Relaxed surfaces of NiPt (R-3m)

Miller indices refer to the conventional cell with roughly a = 2.7 Å, c = 12.8 Å. A slab's termination, or an adsorbate's site, needn't be the most stable one. Unless it was free, the lattice is the bulk crystal's, which may come from another functional.

A (0001) slab (2 Ni and 2 Pt atoms, net moment 2.2 μB), relaxed in RPBE with the first 2 atoms held:
4
Lattice="2.7354 0 0 -1.3677 2.369 0 0 0 20.6484" pbc="T T F"
Ni 0 0 5.878
Pt 1.368 0.79 8.003
Ni 0 1.579 10.128
Pt 0 0 12.239

A (0001) slab with H added as an adsorbate (1 H, 8 Ni and 8 Pt atoms, net moment 8.1 μB), relaxed in RPBE with the first 8 atoms held:
17
Lattice="5.4709 0 0 -2.7354 4.7379 0 0 0 20.6484" pbc="T T F"
Pt 0 0 5.894
Pt 2.735 0 5.894
Pt -1.368 2.369 5.894
Pt 1.368 2.369 5.894
Ni 0 1.579 8.003
Ni 2.735 1.579 8.003
Ni -1.368 3.948 8.003
Ni 1.368 3.948 8.003
Pt 1.368 0.789 10.103
Pt 4.102 0.789 10.103
Pt 0 3.159 10.103
Pt 2.735 3.159 10.182
Ni 2.735 0 12.217
Ni 0 0.042 12.261
Ni -1.331 2.348 12.261
Ni 1.331 2.348 12.261
H 0 1.579 13.078

A (0001) slab with H added as an adsorbate (1 H, 8 Ni and 8 Pt atoms, net moment 8.1 μB), relaxed in RPBE with the first 8 atoms held:
17
Lattice="5.4709 0 0 -2.7354 4.7379 0 0 0 20.6484" pbc="T T F"
Pt 0 0 5.894
Pt 2.735 0 5.894
Pt -1.368 2.369 5.894
Pt 1.368 2.369 5.894
Ni 0 1.579 8.003
Ni 2.735 1.579 8.003
Ni -1.368 3.948 8.003
Ni 1.368 3.948 8.003
Pt 1.368 0.79 10.077
Pt 4.103 0.787 10.139
Pt 0.002 3.16 10.139
Pt 2.733 3.16 10.139
Ni -1.368 2.369 12.239
Ni 0.06 0.034 12.257
Ni 2.676 0.034 12.257
Ni 1.368 2.3 12.257
H 1.368 0.79 13.115

A (0001) slab with OH added as an adsorbate (1 H, 8 Ni, 1 O and 8 Pt atoms, net moment 8.9 μB), relaxed in RPBE with the first 8 atoms held:
18
Lattice="5.4709 0 0 -2.7354 4.7379 0 0 0 20.6484" pbc="T T F"
Pt 0 0 5.894
Pt 2.735 0 5.894
Pt -1.368 2.369 5.894
Pt 1.368 2.369 5.894
Ni 0 1.579 8.003
Ni 2.735 1.579 8.003
Ni -1.368 3.948 8.003
Ni 1.368 3.948 8.003
Pt 4.103 0.783 10.122
Pt 0.005 3.162 10.122
Pt 2.73 3.162 10.122
Pt 1.368 0.79 10.177
Ni -1.368 2.369 12.19
Ni 0.091 0.053 12.322
Ni 2.644 0.053 12.322
Ni 1.368 2.263 12.322
O 1.368 3.948 13.425
H 1.368 3.948 14.395
